Relaxed structures from a DFT study of interstitial H in amorphous In-Ga oxide (In:Ga = 3:1)

They can include metastable forms and reference structures, such as a clean host or a free molecule. Learned potentials proposed many of the starting structures, and made any amorphous part.

A periodic cell (Ga18HIn54O108, charge +1), relaxed in HSE06:
181
Lattice="13.2593 0 0 0 13.2593 0 0 0 13.2593" pbc="T T T"
O 1.606 7.715 0.098
In 4.934 10.434 0.059
O 9.768 12.414 0.116
O 2.133 2.38 0.231
In 4.309 1.33 0.343
Ga 5.413 4.575 0.372
O 0.236 0.038 0.511
In 3.507 7.108 0.545
In 8.438 10.649 0.495
O 0.3 4.777 0.798
O 11.465 6.818 0.824
Ga 2.005 4.06 0.946
O 7.232 4.13 0.927
O 5.399 6.323 0.874
In 11.519 11.366 0.865
Ga 1.498 11.956 1.012
O 10.145 4.496 1.201
O 8.758 6.743 1.23
O 10.215 9.718 1.162
O 3.087 13.135 1.224
In 6.87 7.636 1.312
O 4.793 3.143 1.423
O 11.631 2.055 1.51
O 0.116 10.658 1.459
O 5.9 0.584 1.55
O 8.629 1.153 1.847
In 6.898 2.344 2.106
Ga 8.462 5.033 2.089
O 4.669 10.603 2.06
In 12.071 5.169 2.276
In 10.411 8.008 2.308
O 7.775 11.342 2.334
In 12.802 0.608 2.42
O 2.61 4.642 2.596
O 3.251 7.483 2.605
In 5.842 12.155 2.819
O 11.186 12.481 2.76
In 10.171 2.497 2.867
O 1.222 12.478 2.943
Ga 2.775 0.204 2.992
O 6.249 8.444 3.046
O 2.472 2.022 3.201
O 8.434 3.543 3.237
O 0.259 6.446 3.217
In 8.957 12.776 3.164
Ga 2.057 6.264 3.319
In 4.093 3.391 3.546
In 4.201 9.096 3.522
O 10.772 6.352 3.602
In 0.149 10.456 3.557
O 11.682 3.731 3.716
O 11.702 9.087 3.678
H 1.795 2.395 3.814
O 7.711 5.934 3.755
O 6.043 2.494 3.985
O 4.206 13.021 3.998
O 1.967 9.592 4.186
O 8.872 8.297 4.274
O 9.897 1.07 4.428
O 12.618 1.135 4.416
O 5.107 4.98 4.402
Ga 7.029 7.632 4.517
O 6.993 12.883 4.451
In 7 4.195 4.917
In 12.448 6.925 4.926
In 10.194 9.775 4.9
Ga 11.346 12.982 4.885
O 9.606 11.754 4.966
Ga 12.616 2.944 5.069
O 2.444 6.173 5.124
O 4.64 10.388 5.094
O 12.588 11.573 5.14
O 1.207 3.136 5.218
In 9.353 6.215 5.231
O 5.207 7.749 5.29
Ga 4.268 6.19 5.454
In 5.853 1.123 5.579
In 3.434 11.947 5.645
O 4.051 2.392 5.687
O 1.972 0.196 5.879
Ga 1.66 9.115 5.935
O 8.817 4.095 5.987
O 13.212 8.481 6.029
Ga 2.311 1.94 6.097
O 12.93 5.166 6.099
In 9.494 2.058 6.19
In 7.814 11.965 6.181
O 7.539 6.785 6.282
O 10.888 6.87 6.443
O 11.466 2.866 6.518
O 7.706 0.785 6.747
In 1.618 4.86 6.682
O 1.901 10.88 6.734
O 11.366 0.028 6.804
O 6.402 3.251 6.846
In 5.152 9.356 6.829
O 7.205 10.057 6.795
In 0.369 12.498 6.81
O 4.976 12.865 6.777
O 10.348 9.805 6.926
O 3.012 8.489 7.046
O 3.981 5.37 7.096
In 11.462 4.938 7.576
O 2.346 2.965 7.659
In 4.514 3.436 7.671
In 11.807 8.507 7.761
Ga 7.094 6.941 8.071
In 10.897 11.631 8.074
In 7.95 3.747 8.226
O 8.79 11.908 8.196
O 9.565 2.002 8.296
O 5.473 7.871 8.333
O 0.408 0.77 8.439
In 11.735 1.626 8.37
In 8.58 9.731 8.406
O 12.93 11.311 8.368
O 9.597 4.919 8.521
O 1.604 5.896 8.482
In 3.42 6.935 8.461
O 4.392 10.555 8.488
Ga 4.653 12.408 8.509
O 0.408 8.743 8.667
In 2.118 9.98 8.665
In 8.107 0.645 8.93
O 12.243 3.563 8.991
O 6.772 5.366 8.995
O 11.702 6.663 9.07
O 8.467 7.716 9.105
O 3.058 12.946 9.179
In 2.173 1.589 9.378
O 10.638 9.744 9.365
O 4.298 2.488 9.501
O 6.018 13.209 9.53
O 7.219 2.488 9.815
In 0.405 7.054 9.754
O 11.245 13.075 9.768
O 4.101 5.721 10.035
O 2.95 8.455 9.995
O 7.03 9.924 9.981
In 9.855 6.17 10.078
In 13.202 12.247 10.227
In 4.984 9.034 10.284
O 1.58 10.822 10.51
Ga 5.527 1.595 10.587
Ga 5.856 5.761 10.568
O 1.634 3.055 10.713
In 12.948 3.94 10.826
In 6.743 11.736 10.913
O 8.352 13.092 10.881
In 2.801 4.636 11.088
O 6.221 7.461 11.083
O 1.272 0.307 11.19
O 0.888 5.649 11.231
In 7.998 8.509 11.321
In 11.202 9.259 11.321
O 4.769 10.982 11.274
In 10.149 12.191 11.318
In 3.008 12.277 11.262
O 13.017 8.244 11.512
O 4.148 0.725 11.653
O 8.743 5.274 11.705
O 9.916 7.559 11.706
O 9.239 10.24 11.712
In 7.733 3.439 11.815
O 5.811 4.418 11.812
O 11.967 11.209 11.884
O 12.552 2.262 11.982
O 11.413 4.957 11.981
In 1.901 9.239 11.975
O 6.423 1.774 12.301
O 9.227 2.157 12.413
Ga 0.809 1.43 12.604
O 4.029 8.716 12.567
In 13.206 6.586 12.93
In 10.957 3.003 13.049
Ga 10.032 5.98 13.008
O 2.502 11.042 13.005
O 6.826 11.9 12.969
In 8.005 0.516 13.111
O 3.263 5.016 13.1
O 7.018 9.15 13.204

A periodic cell (Ga18HIn54O108, charge +1), relaxed in r2SCAN:
181
Lattice="13.2593 0 0 0 13.2593 0 0 0 13.2593" pbc="T T T"
In 4.968 10.403 0.042
O 1.578 7.724 0.121
O 9.798 12.436 0.138
In 4.279 1.288 0.345
O 2.115 2.312 0.326
Ga 5.355 4.551 0.338
In 3.475 7.069 0.533
In 8.482 10.649 0.488
O 0.241 0.023 0.561
O 0.25 4.731 0.758
O 11.455 6.815 0.821
Ga 1.974 4.053 0.911
O 7.208 4.125 0.886
O 5.371 6.291 0.871
In 11.586 11.417 0.901
Ga 1.532 11.927 0.893
O 10.304 9.719 1.094
O 10.116 4.5 1.187
O 8.736 6.753 1.216
In 6.829 7.632 1.278
O 3.004 13.055 1.287
O 4.771 3.115 1.399
O 11.625 2.094 1.497
O 5.804 0.54 1.607
O 0.23 10.778 1.624
O 8.6 1.146 1.829
O 4.637 10.583 2.038
In 6.852 2.323 2.079
Ga 8.414 5.034 2.076
In 12.059 5.169 2.283
In 10.351 8.007 2.292
In 12.81 0.701 2.432
O 7.825 11.273 2.357
O 2.58 4.663 2.542
O 3.228 7.465 2.596
In 10.131 2.516 2.842
In 5.874 12.064 2.833
O 11.211 12.523 2.772
Ga 2.918 0.32 3.021
O 6.221 8.45 3.02
O 8.394 3.543 3.217
O 0.232 6.485 3.195
In 8.965 12.777 3.165
Ga 2.029 6.256 3.325
O 1.244 12.717 3.319
In 4.054 3.399 3.498
In 4.177 9.077 3.514
O 2.562 1.982 3.591
O 10.744 6.345 3.59
O 11.64 3.737 3.732
O 7.667 5.929 3.73
O 11.618 9.084 3.678
In 0.104 10.309 3.686
O 6.033 2.498 3.965
O 4.295 12.97 4.035
O 8.824 8.285 4.195
O 2.03 9.615 4.196
H 1.044 12.958 4.248
O 9.906 1.085 4.416
O 5.065 4.982 4.367
O 7.05 12.869 4.418
O 12.632 1.129 4.459
Ga 6.991 7.611 4.487
In 6.962 4.192 4.922
In 12.416 6.992 4.916
In 10.08 9.745 4.922
Ga 11.335 12.976 4.899
O 9.629 11.77 4.986
Ga 12.588 2.925 5.06
O 2.404 6.206 5.135
O 4.696 10.376 5.073
In 9.341 6.187 5.22
O 12.64 11.624 5.152
O 1.091 3.297 5.327
O 5.196 7.729 5.278
Ga 4.232 6.178 5.444
In 5.843 1.073 5.512
Ga 2.323 1.977 5.686
In 3.46 11.92 5.659
O 4.141 2.333 5.767
O 1.967 0.188 5.874
O 13.192 8.66 5.889
Ga 1.704 9.088 5.942
O 8.83 4.127 5.955
In 9.474 2.082 6.18
O 12.934 5.391 6.213
In 7.787 11.974 6.202
O 7.536 6.789 6.272
O 10.831 7.01 6.414
O 11.447 2.91 6.522
O 7.7 0.813 6.731
In 1.594 4.823 6.739
O 1.922 10.872 6.734
O 11.36 0.057 6.815
In 5.191 9.339 6.817
O 7.251 10.017 6.759
O 5.099 12.749 6.762
O 6.426 3.308 6.866
O 10.329 9.845 6.939
In 0.391 12.497 6.872
O 3.051 8.466 7.039
O 3.985 5.352 7.088
O 2.354 2.882 7.559
In 4.488 3.376 7.638
In 11.449 4.974 7.575
In 11.814 8.548 7.755
Ga 7.125 6.932 8.071
In 10.874 11.656 8.076
O 8.755 11.922 8.216
O 9.549 2.032 8.308
In 7.946 3.756 8.25
O 5.501 7.864 8.344
In 11.717 1.649 8.373
In 8.594 9.721 8.412
O 12.906 11.247 8.363
O 0.367 0.703 8.536
O 9.594 4.944 8.516
In 3.452 6.907 8.455
O 0.483 8.648 8.533
O 4.409 10.532 8.495
Ga 4.686 12.387 8.497
O 1.678 5.778 8.595
In 2.145 9.964 8.649
In 8.088 0.663 8.935
O 12.277 3.577 8.975
O 6.796 5.378 9.022
O 11.711 6.68 9.068
O 8.493 7.707 9.121
O 3.071 12.95 9.121
In 2.176 1.612 9.272
O 10.663 9.747 9.383
O 6.01 13.229 9.542
O 4.267 2.576 9.575
In 0.431 7.021 9.737
O 7.196 2.489 9.847
O 11.231 13.082 9.765
O 2.941 8.441 9.991
O 7.037 9.917 9.968
O 4.13 5.804 10.093
In 9.898 6.155 10.111
In 13.21 12.266 10.2
In 4.997 9.004 10.29
O 1.571 10.812 10.469
Ga 5.518 1.628 10.611
Ga 5.889 5.766 10.591
O 1.631 2.974 10.757
In 12.972 3.932 10.824
In 6.764 11.733 10.913
O 8.361 13.11 10.897
In 2.849 4.565 10.99
O 6.247 7.457 11.133
O 1.287 0.255 11.241
O 0.917 5.625 11.249
In 3.027 12.257 11.194
In 8.024 8.504 11.309
O 4.788 10.972 11.258
In 10.176 12.21 11.337
In 11.22 9.278 11.359
O 13.05 8.249 11.472
O 4.144 0.708 11.651
O 8.708 5.312 11.722
O 9.941 7.575 11.733
O 9.241 10.268 11.697
O 5.78 4.382 11.787
In 7.722 3.456 11.858
O 11.387 4.987 11.923
In 1.914 9.191 11.919
O 12.011 11.224 11.932
O 12.543 2.234 11.97
O 6.408 1.771 12.348
O 9.245 2.164 12.38
O 4.038 8.679 12.545
Ga 0.819 1.427 12.588
In 13.193 6.574 12.911
O 2.526 11.005 12.936
In 10.963 3.04 13.026
Ga 10.009 6 13.021
O 6.841 11.905 12.986
In 8.031 0.52 13.083
O 3.254 4.962 13.054
O 7.022 9.171 13.194

A periodic cell (Ga18HIn54O108, charge +1), relaxed in HSE06:
181
Lattice="13.2593 0 0 0 13.2593 0 0 0 13.2593" pbc="T T T"
In 4.98 10.371 0.04
O 1.568 7.717 0.087
O 9.809 12.427 0.117
In 4.262 1.298 0.349
O 2.121 2.336 0.307
Ga 5.393 4.569 0.333
In 3.458 7.073 0.546
In 8.477 10.66 0.487
O 0.249 0.043 0.564
O 0.257 4.761 0.784
O 11.448 6.828 0.821
Ga 1.973 4.073 0.899
O 7.212 4.122 0.902
O 5.366 6.307 0.86
In 11.563 11.379 0.895
Ga 1.526 11.947 0.9
O 10.269 9.72 1.133
O 10.123 4.515 1.197
O 8.726 6.751 1.22
In 6.831 7.63 1.283
O 2.994 13.079 1.301
O 4.774 3.136 1.368
O 11.585 2.078 1.505
O 5.761 0.573 1.628
O 0.211 10.812 1.636
O 8.584 1.13 1.825
O 4.668 10.573 2.03
In 6.859 2.319 2.078
Ga 8.425 5.028 2.077
In 12.056 5.181 2.289
In 10.349 8 2.3
O 7.816 11.298 2.339
In 12.762 0.672 2.413
O 2.592 4.674 2.527
O 3.209 7.473 2.599
In 5.876 12.082 2.798
O 11.185 12.504 2.755
In 10.133 2.514 2.869
Ga 2.926 0.337 3.037
O 6.21 8.415 3.026
O 8.397 3.529 3.207
O 0.233 6.466 3.228
In 8.966 12.774 3.161
Ga 2.03 6.248 3.339
O 1.241 12.776 3.301
In 4.086 3.435 3.443
In 4.179 9.071 3.503
O 2.652 2.002 3.641
O 10.752 6.352 3.598
O 11.658 3.732 3.722
O 7.676 5.911 3.743
O 11.604 9.096 3.681
In 0.084 10.297 3.676
O 6.03 2.496 3.964
O 4.291 12.934 4.032
O 8.82 8.283 4.197
O 1.987 9.598 4.191
H 1.016 12.979 4.227
O 9.889 1.077 4.428
O 12.598 1.122 4.429
O 5.071 4.963 4.395
O 7.044 12.842 4.412
Ga 6.99 7.59 4.493
In 6.97 4.173 4.928
In 12.422 6.954 4.941
In 10.071 9.735 4.923
Ga 11.331 12.965 4.903
O 9.629 11.758 4.976
Ga 12.594 2.906 5.054
O 2.418 6.165 5.14
O 4.626 10.337 5.085
O 12.662 11.634 5.128
In 9.34 6.184 5.218
O 5.2 7.713 5.29
O 1.091 3.265 5.352
In 5.825 1.018 5.476
Ga 4.239 6.163 5.466
Ga 2.363 1.978 5.702
In 3.448 11.916 5.666
O 1.969 0.189 5.874
O 4.188 2.256 5.862
O 8.852 4.126 5.921
O 13.188 8.616 5.914
Ga 1.689 9.096 5.943
In 9.461 2.097 6.177
O 12.934 5.369 6.245
In 7.804 11.985 6.197
O 7.552 6.804 6.274
O 10.831 6.982 6.411
O 11.45 2.889 6.515
O 7.675 0.82 6.719
O 1.919 10.869 6.745
O 11.397 0.025 6.817
In 1.596 4.81 6.751
In 5.18 9.341 6.812
O 7.235 10.048 6.772
O 5.091 12.707 6.759
O 6.448 3.401 6.888
O 10.337 9.836 6.932
In 0.395 12.503 6.866
O 3.985 5.352 7.111
O 3.023 8.465 7.051
O 2.372 2.907 7.563
In 4.513 3.376 7.649
In 11.445 4.945 7.586
In 11.8 8.522 7.736
Ga 7.119 6.946 8.062
In 10.899 11.639 8.084
O 8.786 11.933 8.186
O 9.558 2.005 8.284
In 7.942 3.767 8.274
O 5.495 7.872 8.326
In 11.724 1.632 8.353
In 8.588 9.747 8.403
O 12.929 11.27 8.369
O 0.381 0.716 8.531
O 9.594 4.931 8.515
In 3.439 6.912 8.46
O 4.411 10.526 8.505
Ga 4.687 12.383 8.498
O 1.66 5.812 8.585
O 0.44 8.661 8.566
In 2.117 9.947 8.653
In 8.097 0.657 8.921
O 12.242 3.553 8.991
O 6.831 5.414 9.055
O 11.679 6.676 9.062
O 8.481 7.738 9.105
O 3.09 12.964 9.144
In 2.194 1.625 9.258
O 10.65 9.761 9.373
O 4.299 2.528 9.547
O 6.023 13.216 9.541
In 0.388 7.017 9.731
O 7.222 2.483 9.837
O 11.252 13.059 9.774
O 2.96 8.454 9.992
O 7.055 9.953 9.97
O 4.124 5.78 10.075
In 9.842 6.19 10.074
In 5.006 9.05 10.232
In 13.229 12.275 10.197
O 1.584 10.813 10.47
Ga 5.529 1.609 10.61
Ga 5.876 5.799 10.591
O 1.639 3.004 10.712
In 12.957 3.915 10.823
In 6.764 11.754 10.929
O 8.385 13.096 10.873
In 2.796 4.622 10.996
O 6.23 7.504 11.101
O 1.292 0.257 11.246
O 0.874 5.622 11.233
In 3.032 12.26 11.202
In 8.011 8.532 11.31
In 11.218 9.264 11.328
O 4.798 10.967 11.28
In 10.184 12.181 11.326
O 13.025 8.232 11.466
O 4.171 0.689 11.674
O 8.742 5.292 11.705
O 9.919 7.575 11.709
O 9.25 10.252 11.712
In 7.734 3.455 11.835
O 5.821 4.421 11.792
In 1.931 9.198 11.923
O 12 11.194 11.937
O 12.561 2.255 12.003
O 11.416 4.969 11.972
O 6.441 1.771 12.326
O 9.256 2.186 12.386
Ga 0.824 1.424 12.597
O 4.014 8.681 12.581
In 13.178 6.573 12.907
O 2.505 11.023 12.936
In 10.967 3.049 13.043
O 3.23 4.994 13.04
Ga 10.021 5.993 13.008
O 6.87 11.93 12.983
In 8.074 0.532 13.06
O 7.02 9.175 13.208

A periodic cell (Ga18HIn54O108, charge +1), relaxed in r2SCAN:
181
Lattice="13.2593 0 0 0 13.2593 0 0 0 13.2593" pbc="T T T"
O 1.578 7.69 0.076
In 4.934 10.414 0.064
O 9.81 12.447 0.078
In 4.639 1.152 0.295
Ga 5.343 4.472 0.39
In 3.455 7.033 0.508
In 8.498 10.647 0.488
O 0.128 13.173 0.582
O 1.407 2.283 0.718
O 0.165 4.83 0.757
O 5.335 6.238 0.837
O 11.4 6.862 0.804
In 11.674 11.512 0.764
Ga 1.835 4.06 0.958
O 7.197 4.103 0.956
Ga 1.506 11.909 1.046
O 10.335 9.787 1.081
O 3.17 13.186 1.106
O 10.129 4.481 1.213
O 8.715 6.732 1.23
In 6.794 7.591 1.257
O 4.752 3.01 1.408
O 0.145 10.58 1.468
O 6.123 0.475 1.604
O 11.68 1.891 1.554
O 8.73 1.17 1.892
Ga 8.426 5.038 2.122
O 4.601 10.606 2.064
H 11.199 0.234 2.181
In 6.964 2.332 2.173
In 12.015 5.286 2.273
In 10.379 8.089 2.278
In 0.351 1.278 2.409
O 7.852 11.253 2.374
O 2.492 4.617 2.591
O 3.222 7.435 2.572
O 11.119 12.638 2.674
Ga 2.988 0.177 2.913
In 10.234 2.535 2.889
In 5.913 12.002 2.878
O 1.405 12.446 2.904
O 6.186 8.437 2.993
O 0.212 6.541 3.203
O 8.464 3.56 3.284
Ga 2.001 6.266 3.322
In 8.901 12.797 3.251
O 2.379 1.835 3.387
In 3.942 3.294 3.515
In 4.137 9.062 3.512
O 10.693 6.408 3.589
In 0.174 10.459 3.552
O 11.705 3.81 3.683
O 11.664 9.109 3.704
O 7.631 5.934 3.752
O 6.023 2.494 3.983
O 4.35 13.006 4.013
O 1.989 9.557 4.187
O 12.732 1.302 4.333
O 4.986 4.938 4.338
O 8.789 8.311 4.262
O 9.967 1.098 4.444
Ga 6.963 7.641 4.483
O 7.032 12.876 4.458
Ga 11.504 13.172 4.795
In 6.901 4.216 4.936
In 12.38 7.02 4.918
In 10.111 9.79 4.901
O 12.604 11.674 5.042
O 9.585 11.772 5
Ga 12.625 3.11 5.091
O 2.374 6.263 5.134
O 4.679 10.389 5.058
In 9.295 6.235 5.243
O 1.183 3.333 5.266
O 5.162 7.734 5.263
Ga 4.207 6.172 5.413
In 5.824 1.107 5.553
O 4.033 2.376 5.637
In 3.433 11.936 5.616
Ga 2.247 1.952 5.812
O 1.984 0.179 5.916
Ga 1.663 9.08 5.941
O 8.748 4.122 6.014
O 13.176 8.572 6.02
O 12.872 5.251 6.086
In 9.461 2.089 6.189
In 7.782 11.955 6.219
O 7.473 6.767 6.29
O 11.431 2.927 6.501
O 10.823 6.946 6.451
O 11.433 0.1 6.743
O 7.694 0.808 6.74
In 1.579 4.871 6.699
O 1.903 10.862 6.712
In 5.146 9.345 6.824
O 7.2 10.021 6.802
In 0.379 12.48 6.803
O 5.014 12.814 6.77
O 6.344 3.238 6.854
O 10.309 9.834 6.929
O 3.948 5.36 7.072
O 3.021 8.474 7.051
O 2.308 2.858 7.586
In 4.42 3.384 7.616
In 11.428 4.99 7.577
In 11.808 8.577 7.797
In 10.852 11.689 7.973
Ga 7.078 6.934 8.093
In 7.905 3.764 8.222
O 8.749 11.919 8.215
O 9.549 2.026 8.306
O 12.865 11.238 8.288
In 11.723 1.655 8.359
O 5.46 7.868 8.357
In 8.58 9.716 8.427
O 0.362 0.688 8.529
O 1.634 5.817 8.541
In 3.435 6.913 8.469
O 4.377 10.55 8.492
Ga 4.627 12.405 8.505
O 9.579 4.909 8.555
O 0.453 8.708 8.64
In 2.147 9.978 8.658
In 8.08 0.666 8.933
O 12.309 3.586 8.947
O 6.738 5.361 9.021
O 11.699 6.677 9.073
O 8.456 7.698 9.13
O 3.035 12.953 9.181
In 2.131 1.602 9.345
O 10.63 9.743 9.374
O 5.985 13.239 9.521
O 4.225 2.606 9.557
O 11.195 13.079 9.685
O 7.174 2.5 9.838
In 0.417 7.03 9.751
O 2.929 8.443 10.008
O 6.997 9.915 9.985
O 4.084 5.781 10.118
In 9.877 6.145 10.124
In 13.184 12.247 10.132
In 4.967 9.008 10.324
O 1.562 10.829 10.488
Ga 5.489 1.637 10.554
Ga 5.851 5.734 10.616
In 12.903 3.917 10.844
O 1.581 2.949 10.863
In 6.725 11.745 10.913
O 8.322 13.12 10.891
In 2.801 4.547 11.019
O 6.214 7.433 11.138
O 1.216 0.265 11.232
O 0.873 5.611 11.231
In 7.987 8.497 11.317
O 4.746 10.997 11.282
In 10.134 12.203 11.258
In 2.975 12.292 11.284
In 11.18 9.278 11.351
O 13.009 8.266 11.489
O 4.103 0.779 11.61
O 8.66 5.308 11.736
O 9.903 7.568 11.732
O 9.214 10.263 11.684
In 7.714 3.436 11.847
O 5.758 4.345 11.822
O 11.982 11.246 11.818
O 12.377 2.167 11.883
O 11.341 4.983 11.931
In 1.882 9.232 11.956
O 6.417 1.716 12.314
O 9.205 2.163 12.456
Ga 0.585 1.312 12.603
O 4.031 8.683 12.564
In 13.14 6.611 12.882
Ga 9.97 5.991 13.024
O 2.499 11.02 13.016
O 6.827 11.882 12.985
In 10.951 2.975 13.124
O 3.167 4.845 13.102
In 8.045 0.493 13.162
O 7.023 9.157 13.212

A periodic cell (Ga18HIn54O108, charge +1), relaxed in HSE06:
181
Lattice="13.2593 0 0 0 13.2593 0 0 0 13.2593" pbc="T T T"
O 1.582 7.691 0.033
In 4.976 10.379 0.062
O 9.815 12.446 0.061
In 4.663 1.178 0.278
Ga 5.406 4.485 0.402
In 3.444 7.035 0.53
In 8.508 10.655 0.486
O 0.114 13.172 0.58
O 1.377 2.295 0.739
O 0.188 4.876 0.805
O 5.334 6.252 0.828
O 11.403 6.864 0.79
In 11.668 11.506 0.756
Ga 1.834 4.069 0.979
O 7.211 4.105 0.998
Ga 1.495 11.922 1.047
O 10.328 9.8 1.099
O 3.194 13.229 1.094
O 10.137 4.495 1.228
O 8.717 6.731 1.23
In 6.807 7.58 1.271
O 4.753 3.031 1.384
O 0.131 10.607 1.495
O 6.142 0.508 1.582
O 11.677 1.907 1.565
O 8.743 1.154 1.91
Ga 8.456 5.037 2.135
O 4.648 10.6 2.054
H 11.19 0.232 2.177
In 7.004 2.334 2.186
In 12.008 5.291 2.28
In 10.428 8.092 2.251
In 0.344 1.267 2.401
O 7.853 11.279 2.353
O 2.518 4.625 2.599
O 3.193 7.45 2.581
O 11.115 12.64 2.666
In 5.925 12.036 2.835
Ga 3.005 0.208 2.893
In 10.252 2.522 2.914
O 1.41 12.506 2.877
O 6.165 8.392 2.999
O 0.208 6.52 3.242
O 8.493 3.549 3.29
Ga 2 6.255 3.346
In 8.916 12.784 3.26
O 2.422 1.856 3.425
In 3.979 3.311 3.5
In 4.136 9.068 3.501
O 10.697 6.441 3.587
In 0.143 10.448 3.561
O 11.692 3.831 3.698
O 11.632 9.139 3.703
O 7.642 5.915 3.762
O 6.04 2.493 3.979
O 4.349 12.981 3.991
O 1.953 9.568 4.191
O 12.732 1.328 4.309
O 8.748 8.297 4.323
O 4.999 4.93 4.371
O 7.027 12.864 4.447
O 9.981 1.082 4.467
Ga 6.94 7.613 4.497
Ga 11.54 13.192 4.801
In 6.914 4.207 4.945
In 12.382 6.978 4.948
In 10.076 9.765 4.906
O 9.555 11.737 4.991
O 12.637 11.702 5.031
Ga 12.623 3.126 5.095
O 2.382 6.231 5.15
O 4.613 10.361 5.072
In 9.283 6.252 5.238
O 1.174 3.341 5.271
O 5.154 7.726 5.28
Ga 4.208 6.16 5.441
In 5.816 1.079 5.527
O 4.058 2.36 5.636
In 3.416 11.942 5.604
Ga 2.261 1.954 5.743
O 1.981 0.184 5.911
Ga 1.648 9.093 5.944
O 8.756 4.112 6.011
O 13.168 8.546 6.022
O 12.869 5.234 6.13
In 9.454 2.096 6.188
In 7.788 11.958 6.209
O 7.453 6.729 6.295
O 10.815 6.916 6.446
O 11.432 2.91 6.499
O 11.473 0.076 6.747
O 7.674 0.805 6.728
In 1.58 4.854 6.722
O 1.903 10.864 6.728
In 5.123 9.349 6.822
O 7.174 10.051 6.823
In 0.394 12.487 6.819
O 4.98 12.814 6.759
O 6.348 3.276 6.857
O 10.321 9.827 6.924
O 3.945 5.359 7.099
O 2.992 8.474 7.068
O 2.316 2.863 7.555
In 4.418 3.371 7.59
In 11.408 4.96 7.591
In 11.792 8.557 7.781
In 10.876 11.674 7.98
Ga 7.052 6.936 8.085
In 7.885 3.774 8.216
O 8.779 11.923 8.184
In 11.728 1.636 8.348
O 9.56 1.989 8.283
O 5.443 7.874 8.343
O 12.886 11.257 8.306
In 8.574 9.737 8.418
O 0.37 0.699 8.539
O 1.614 5.842 8.543
In 3.416 6.915 8.483
O 4.378 10.548 8.498
Ga 4.617 12.406 8.497
O 9.566 4.885 8.559
O 0.421 8.704 8.65
In 2.121 9.961 8.664
In 8.092 0.653 8.914
O 12.269 3.564 8.962
O 6.755 5.382 9.05
O 11.654 6.672 9.063
O 8.433 7.72 9.101
O 3.042 12.959 9.199
In 2.15 1.617 9.316
O 10.617 9.741 9.361
O 4.256 2.534 9.49
O 5.998 13.217 9.504
In 0.36 7.023 9.744
O 11.21 13.058 9.692
O 7.197 2.49 9.815
O 2.952 8.458 10.012
O 7.017 9.943 9.992
O 4.07 5.76 10.118
In 9.796 6.193 10.07
In 13.198 12.256 10.145
In 4.981 9.048 10.269
Ga 5.498 1.609 10.528
O 1.576 10.825 10.492
Ga 5.833 5.758 10.624
O 1.59 2.977 10.809
In 12.88 3.888 10.845
In 6.722 11.765 10.918
O 8.338 13.107 10.864
In 2.731 4.615 11.044
O 6.204 7.471 11.104
O 1.221 0.263 11.25
O 0.812 5.606 11.216
In 7.974 8.523 11.328
In 11.177 9.267 11.323
O 4.759 10.987 11.303
In 10.136 12.187 11.252
In 2.98 12.297 11.292
O 12.974 8.239 11.481
O 4.138 0.754 11.611
O 8.694 5.277 11.709
O 9.879 7.559 11.705
O 9.229 10.248 11.697
In 7.73 3.419 11.79
O 5.807 4.378 11.839
O 11.972 11.229 11.817
O 12.382 2.163 11.907
O 11.366 4.919 12.007
In 1.924 9.242 11.959
O 6.436 1.715 12.281
O 9.197 2.174 12.485
Ga 0.578 1.301 12.617
O 4.021 8.684 12.607
In 13.144 6.61 12.885
Ga 9.983 5.966 13.003
O 2.48 11.042 13.017
O 6.857 11.888 12.977
In 10.949 2.977 13.138
O 3.12 4.879 13.101
In 8.061 0.499 13.164
O 7.033 9.153 13.233
